Relaxed crystal structures

Rb2Cu2ZrS4 (C2/m), relaxed in r2SCAN+rVV10:
{"group": "C2/m", "cell": {"a": 13.941, "b": 3.81, "c": 7.678, "beta": 108.19}, "sites": [["Rb", "4i", 0.1366, 0, 0.5596], ["Cu", "4i", 0.3214, 0, 0.0143], ["Zr", "2a", 0, 0, 0], ["S", "4i", 0.1933, 0, 0.1675], ["S", "4i", 0.4814, 0, 0.2202]]}

Rb2Cu2ZrS4 (P42/mcm), relaxed in r2SCAN+rVV10:
{"group": "P4_2/mcm", "cell": {"a": 5.684, "c": 13.265}, "sites": [["Zr", "2b", 0, 0, 0.25], ["Cu", "4e", 0, 0.5, 0.25], ["Rb", "4j", 0.2625, 0.2625, 0.5], ["S", "8o", 0.2512, 0.2512, 0.1521]]}

Zr3Te2S4 (P3m1), relaxed in r2SCAN+rVV10:
{"group": "P3m1", "cell": {"a": 3.773, "c": 18.615}, "sites": [["Zr", "1a", 0, 0, 0], ["Zr", "1a", 0, 0, 0.3061], ["Zr", "1a", 0, 0, 0.6511], ["Te", "1b", "1/3", "2/3", 0.4095], ["Te", "1b", "1/3", "2/3", 0.7543], ["S", "1b", "1/3", "2/3", 0.0751], ["S", "1c", "2/3", "1/3", 0.2356], ["S", "1c", "2/3", "1/3", 0.5801], ["S", "1c", "2/3", "1/3", 0.9246]]}

Zr3Te2S4 (P-3m1), relaxed in r2SCAN+rVV10:
{"group": "P-3m1", "cell": {"a": 3.751, "c": 18.638}, "sites": [["Zr", "1a", 0, 0, 0], ["Zr", "2c", 0, 0, 0.3446], ["Te", "2d", "1/3", "2/3", 0.101], ["S", "2d", "1/3", "2/3", 0.4199], ["S", "2d", "1/3", "2/3", 0.7314]]}
